Relaxed surfaces of Sc5Co2Ir (I4/mcm)

Miller indices refer to the conventional cell with roughly a = 6.7 Å, c = 13.3 Å. A slab's termination, or an adsorbate's site, needn't be the most stable one. Unless it was free, the lattice is the bulk crystal's, which may come from another functional.

A (103) slab (24 Co, 12 Ir and 60 Sc atoms, net moment 1 μB), relaxed in r2SCAN with the first 38 atoms held:
96
Lattice="6.5775 0 0 0 23.9736 0 0 0 26.1334" pbc="T T F"
Ir 0 1.933 11.199
Sc 5.403 4.493 11.185
Sc 2.115 11.36 11.213
Ir 3.289 13.92 11.199
Sc 2.115 16.48 11.185
Sc 5.403 23.347 11.213
Sc 2.115 3.719 11.72
Co 5.818 7.198 11.702
Sc 5.403 15.705 11.72
Co 2.53 19.185 11.702
Sc 3.289 6.573 12.133
Sc 0 18.56 12.133
Sc 4.463 9.427 12.546
Sc 1.174 21.414 12.546
Co 0.759 5.948 12.564
Co 4.048 17.935 12.564
Sc 4.463 1.786 13.053
Sc 1.174 8.653 13.08
Ir 0 11.213 13.067
Sc 1.174 13.773 13.053
Sc 4.463 20.64 13.08
Ir 3.289 23.2 13.067
Sc 1.174 1.012 13.587
Co 4.048 4.491 13.569
Sc 4.463 12.998 13.587
Co 0.759 16.478 13.569
Sc 0 3.866 14.001
Sc 3.289 15.853 14.001
Co 2.53 3.241 14.432
Sc 5.403 6.72 14.414
Co 5.818 15.228 14.432
Sc 2.115 18.707 14.414
Sc 2.115 5.946 14.948
Ir 3.289 8.506 14.934
Sc 2.115 11.066 14.921
Sc 5.403 17.933 14.948
Ir 0 20.493 14.934
Sc 5.403 23.053 14.921
Sc 2.367 22.072 7.489
Sc 5.55 10.273 7.647
Ir 3.384 19.729 7.907
Sc 2.11 9.193 8.051
Sc 5.454 21.199 8.116
Co 2.492 0.739 8.221
Co 5.994 12.786 8.231
Sc 6.53 0.186 8.251
Sc 3.26 12.188 8.293
Sc 1.246 2.976 8.856
Co 0.959 11.247 8.915
Sc 4.555 14.939 8.865
Co 4.182 23.425 8.954
Sc 1.245 19.113 9.266
Sc 4.413 2.164 9.439
Sc 4.419 7.175 9.387
Co 3.973 9.977 9.49
Sc 1.15 14.187 9.451
Co 0.84 22.1 9.477
Ir 3.235 4.642 9.601
Ir 6.523 16.628 9.617
Sc 1.247 6.389 9.932
Sc 4.548 18.435 9.869
Sc 3.288 21.217 10.228
Sc 6.53 9.273 10.336
Co 2.494 8.564 10.468
Sc 2.111 0.172 10.634
Sc 5.408 12.168 10.568
Co 6.096 20.715 10.604
Sc 5.4 10.267 15.499
Co 2.807 13.697 15.529
Sc 2.119 22.245 15.566
Co 5.783 1.874 15.665
Sc 3.242 1.165 15.797
Sc 6.577 13.196 15.906
Sc 4.535 4.05 16.202
Sc 1.259 15.978 16.264
Ir 6.524 5.797 16.532
Ir 3.235 17.784 16.516
Co 0.685 0.462 16.644
Sc 1.131 3.264 16.746
Sc 1.124 8.275 16.694
Co 4.128 12.312 16.656
Sc 4.439 20.226 16.682
Sc 4.534 15.3 16.867
Co 0.893 10.988 17.179
Co 4.248 23.165 17.219
Sc 4.535 7.463 17.278
Sc 1.267 19.473 17.268
Sc 6.548 22.225 17.841
Co 5.781 9.7 17.912
Sc 3.241 10.253 17.882
Co 2.706 21.626 17.903
Sc 2.165 13.214 18.017
Sc 5.399 1.246 18.082
Ir 0.096 14.684 18.226
Sc 2.261 0.166 18.486
Sc 5.656 12.34 18.644

A (110) slab (24 Co, 12 Ir and 60 Sc atoms), relaxed in r2SCAN with the first 32 atoms held:
96
Lattice="9.302 0 0 0 13.6148 0 0 0 28.2663" pbc="T T F"
Sc 2.325 1.961 12.101
Sc 6.976 4.846 12.101
Sc 6.976 8.769 12.101
Sc 2.325 11.654 12.101
Sc 0 0 12.766
Sc 4.651 0 12.766
Ir 0 3.404 12.766
Ir 4.651 3.404 12.766
Sc 0 6.807 12.766
Sc 4.651 6.807 12.766
Ir 0 10.211 12.766
Ir 4.651 10.211 12.766
Sc 6.976 1.961 13.431
Sc 2.325 4.846 13.431
Sc 2.325 8.769 13.431
Sc 6.976 11.654 13.431
Co 2.325 0 14.018
Co 6.976 6.807 14.018
Co 5.903 0 15.092
Co 8.05 0 15.092
Sc 0.665 1.961 15.092
Sc 3.986 1.961 15.092
Sc 5.316 4.846 15.092
Sc 8.637 4.846 15.092
Co 1.252 6.807 15.092
Co 3.399 6.807 15.092
Sc 5.316 8.769 15.092
Sc 8.637 8.769 15.092
Sc 0.665 11.654 15.092
Sc 3.986 11.654 15.092
Co 2.325 0 16.165
Co 6.976 6.807 16.165
Sc 6.976 2.072 7.453
Sc 2.325 4.735 7.453
Sc 2.325 8.88 7.453
Sc 6.976 11.543 7.453
Sc 0.042 0 8.098
Sc 4.609 0 8.098
Sc 4.693 6.807 8.098
Sc 9.26 6.807 8.098
Ir 0 3.404 8.308
Ir 4.651 3.404 8.308
Ir 0 10.211 8.308
Ir 4.651 10.211 8.308
Sc 2.325 2.065 8.942
Sc 6.976 4.743 8.942
Sc 6.976 8.872 8.942
Sc 2.325 11.55 8.942
Co 6.976 0 8.957
Co 2.325 6.807 8.957
Co 1.238 0 10.352
Co 3.413 0 10.352
Sc 5.338 1.981 10.424
Sc 8.615 1.981 10.424
Sc 0.687 4.827 10.424
Sc 3.964 4.827 10.424
Co 5.889 6.807 10.352
Co 8.064 6.807 10.352
Sc 0.687 8.788 10.424
Sc 3.964 8.788 10.424
Sc 5.338 11.634 10.424
Sc 8.615 11.634 10.424
Co 6.976 0 11.216
Co 2.325 6.807 11.216
Sc 6.976 2.009 16.755
Sc 2.325 4.799 16.755
Sc 2.325 8.816 16.755
Sc 6.976 11.606 16.755
Sc 0.041 0 17.359
Sc 4.61 0 17.359
Sc 4.692 6.807 17.359
Sc 9.261 6.807 17.359
Ir 0 3.404 17.51
Ir 4.651 3.404 17.51
Ir 0 10.211 17.51
Ir 4.651 10.211 17.51
Sc 2.325 1.953 18.189
Sc 6.976 4.855 18.189
Sc 6.976 8.76 18.189
Sc 2.325 11.662 18.189
Co 6.976 0 18.632
Co 2.325 6.807 18.632
Co 1.193 0 19.615
Co 3.458 0 19.615
Co 5.844 6.807 19.615
Co 8.109 6.807 19.615
Sc 5.276 1.794 19.666
Sc 8.677 1.794 19.666
Sc 0.625 5.013 19.666
Sc 4.026 5.013 19.666
Sc 0.625 8.602 19.666
Sc 4.026 8.602 19.666
Sc 5.276 11.821 19.666
Sc 8.677 11.821 19.666
Co 6.976 0 20.785
Co 2.325 6.807 20.785

A (111) slab (24 Co, 12 Ir and 60 Sc atoms), relaxed in r2SCAN:
96
Lattice="9.302 0 0 4.651 14.3873 0 0 0 28.2724" pbc="T T F"
Sc 6.099 5.072 7.6
Sc 6.654 1.35 7.789
Ir 4.639 2.975 7.856
Sc 8.968 7.327 8.229
Sc 8.636 11.68 8.271
Sc 5.201 11.909 8.284
Sc 2.681 4.73 8.61
Sc 5.971 8.294 8.615
Co 10.405 13.598 8.915
Co 12.626 13.598 8.916
Sc 0.504 0.804 9.311
Sc 3.854 0.87 9.27
Co 7.124 6.149 9.464
Co 6.929 13.093 9.669
Co 4.613 6.062 9.814
Sc 11.84 8.004 9.779
Ir 9.396 9.613 9.821
Sc 11.541 11.228 9.75
Sc 8.614 3.906 9.857
Co 10.045 5.981 10.039
Ir 4.579 9.855 10.082
Sc 5.385 3.59 10.179
Sc 6.933 0.467 10.919
Sc 6.998 10.708 10.851
Co 2.727 5.603 11.006
Sc 9.226 12.847 11.03
Sc 4.59 12.786 11.056
Sc 8.57 7.627 11.343
Sc 2.341 3.105 11.521
Co 7.005 5.417 11.577
Sc 5.356 7.658 11.61
Ir 9.321 1.719 11.811
Ir 4.594 1.576 11.923
Sc 2.228 0.067 12.201
Co 11.567 12.403 12.306
Sc 9.935 10.268 12.512
Sc 9.442 4.959 12.668
Sc 3.94 10.29 12.697
Sc 4.653 4.961 12.841
Sc 7.075 2.976 12.883
Sc 2.351 7.139 12.97
Co 7.958 12.067 13.165
Co 5.802 12.158 13.301
Sc 9.903 13.936 13.821
Co 2.374 4.576 13.885
Sc 13.25 13.942 13.863
Sc 7.036 6.534 14.146
Ir 9.303 8.169 14.059
Sc 6.917 9.783 14.126
Ir 4.651 8.149 14.213
Sc 10.005 2.375 14.409
Co 11.579 11.742 14.387
Sc 4.05 2.382 14.452
Co 8.151 4.159 14.971
Co 5.995 4.251 15.107
Sc 11.602 9.178 15.302
Sc 9.3 11.357 15.431
Sc 6.878 13.342 15.389
Sc 10.013 6.028 15.575
Sc 4.511 11.358 15.604
Sc 4.019 6.05 15.76
Co 2.386 3.915 15.966
Sc 7.074 1.863 16.071
Ir 4.708 0.355 16.349
Ir 9.283 0.211 16.461
Sc 8.598 8.659 16.662
Co 6.949 10.9 16.695
Sc 11.612 13.212 16.751
Sc 5.383 8.691 16.929
Sc 4.727 3.47 17.242
Sc 9.363 3.532 17.217
Co 11.227 10.714 17.266
Sc 2.369 1.463 17.353
Sc 6.955 5.61 17.421
Sc 8.568 12.728 18.093
Ir 9.374 6.462 18.19
Co 3.908 10.336 18.233
Sc 5.339 12.411 18.415
Sc 2.412 5.09 18.522
Ir 4.557 6.704 18.451
Sc 11.415 8.313 18.492
Co 9.341 10.256 18.457
Co 7.024 3.224 18.602
Co 6.829 10.169 18.808
Sc 5.449 1.061 19.002
Sc 8.798 1.126 18.961
Co 1.327 2.719 19.356
Co 3.548 2.72 19.357
Sc 7.983 8.024 19.657
Sc 11.273 11.587 19.662
Sc 8.752 4.409 19.988
Sc 5.317 4.637 20.001
Sc 4.986 8.99 20.043
Ir 9.314 13.343 20.416
Sc 2.648 0.58 20.483
Sc 7.855 11.245 20.672
